Relaxed crystal structures

ScIn3 (Pm-3m), relaxed in r2SCAN:
{"group": "Pm-3m", "cell": {"a": 4.491}, "sites": [["Sc", "1a", 0, 0, 0], ["In", "3c", 0, 0.5, 0.5]]}

LaIn3 (Pm-3m), relaxed in r2SCAN:
{"group": "Pm-3m", "cell": {"a": 4.767}, "sites": [["La", "1a", 0, 0, 0], ["In", "3c", 0, 0.5, 0.5]]}

La2In (P63/mmc), relaxed in r2SCAN:
{"group": "P6_3/mmc", "cell": {"a": 5.657, "c": 7.166}, "sites": [["La", "2a", 0, 0, 0], ["La", "2d", "1/3", "2/3", 0.75], ["In", "2c", "1/3", "2/3", 0.25]]}

LaIn (Pm-3m), relaxed in r2SCAN:
{"group": "Pm-3m", "cell": {"a": 3.957}, "sites": [["La", "1a", 0, 0, 0], ["In", "1b", 0.5, 0.5, 0.5]]}

LuIn7 (P4/mmm), relaxed in r2SCAN:
{"group": "P4/mmm", "cell": {"a": 4.504, "c": 9.914}, "sites": [["Lu", "1a", 0, 0, 0], ["In", "1c", 0.5, 0.5, 0], ["In", "4i", 0, 0.5, 0.242], ["In", "1b", 0, 0, 0.5], ["In", "1d", 0.5, 0.5, 0.5]]}

LaIn7 (P4/mmm), relaxed in r2SCAN:
{"group": "P4/mmm", "cell": {"a": 4.681, "c": 9.759}, "sites": [["La", "1a", 0, 0, 0], ["In", "1c", 0.5, 0.5, 0], ["In", "4i", 0, 0.5, 0.2551], ["In", "1b", 0, 0, 0.5], ["In", "1d", 0.5, 0.5, 0.5]]}

AuIn3Bi (P4/nmm), relaxed in r2SCAN:
{"group": "P4/nmm", "origin": 2, "cell": {"a": 4.673, "c": 12.371}, "sites": [["In", "2a", 0.75, 0.25, 0], ["In", "4f", 0.75, 0.25, 0.2634], ["Au", "2c", 0.25, 0.25, 0.1306], ["Bi", "2c", 0.25, 0.25, 0.5754]]}

AgIn3Bi (P4/nmm), relaxed in r2SCAN:
{"group": "P4/nmm", "origin": 2, "cell": {"a": 4.675, "c": 12.415}, "sites": [["In", "2a", 0.75, 0.25, 0], ["In", "4f", 0.75, 0.25, 0.2663], ["Ag", "2c", 0.25, 0.25, 0.1327], ["Bi", "2c", 0.25, 0.25, 0.5707]]}

LaIn2 (Imma), relaxed in r2SCAN:
{"group": "Imma", "cell": {"a": 4.778, "b": 7.749, "c": 9.223}, "sites": [["La", "4e", 0, 0.25, 0.5598], ["In", "8h", 0, 0.0536, 0.1598]]}

LaIn2 (Imma), no spin, relaxed in r2SCAN:
{"group": "Imma", "cell": {"a": 4.778, "b": 7.739, "c": 9.235}, "sites": [["La", "4e", 0, 0.25, 0.5601], ["In", "8h", 0, 0.0527, 0.1601]]}

AuIn5Bi (I4mm), relaxed in r2SCAN:
{"group": "I4mm", "cell": {"a": 4.594, "c": 18.071}, "sites": [["Au", "2a", 0, 0, 0], ["In", "4b", 0, 0.5, 0.0917], ["In", "4b", 0, 0.5, 0.9043], ["In", "2a", 0, 0, 0.2843], ["Bi", "2a", 0, 0, 0.7102]]}

AuIn3Bi (R3m), relaxed in r2SCAN:
{"group": "R3m", "cell": {"a": 4.601, "c": 24.651}, "sites": [["Au", "3a", 0, 0, 0], ["In", "3a", 0, 0, 0.1158], ["In", "3a", 0, 0, 0.3645], ["Bi", "3a", 0, 0, 0.5011], ["In", "3a", 0, 0, 0.6228]]}

AgAuIn6Bi2 (P4mm), relaxed in r2SCAN:
{"group": "P4mm", "cell": {"a": 4.672, "c": 12.397}, "sites": [["In", "2c", 0.5, 0, 0], ["In", "2c", 0.5, 0, 0.2642], ["In", "2c", 0.5, 0, 0.7343], ["Au", "1a", 0, 0, 0.1318], ["Ag", "1b", 0.5, 0.5, 0.8681], ["Bi", "1b", 0.5, 0.5, 0.426], ["Bi", "1a", 0, 0, 0.5722]]}

Lu2In (P63/mmc), relaxed in r2SCAN:
{"group": "P6_3/mmc", "cell": {"a": 5.237, "c": 6.556}, "sites": [["Lu", "2a", 0, 0, 0], ["Lu", "2d", "1/3", "2/3", 0.75], ["In", "2c", "1/3", "2/3", 0.25]]}
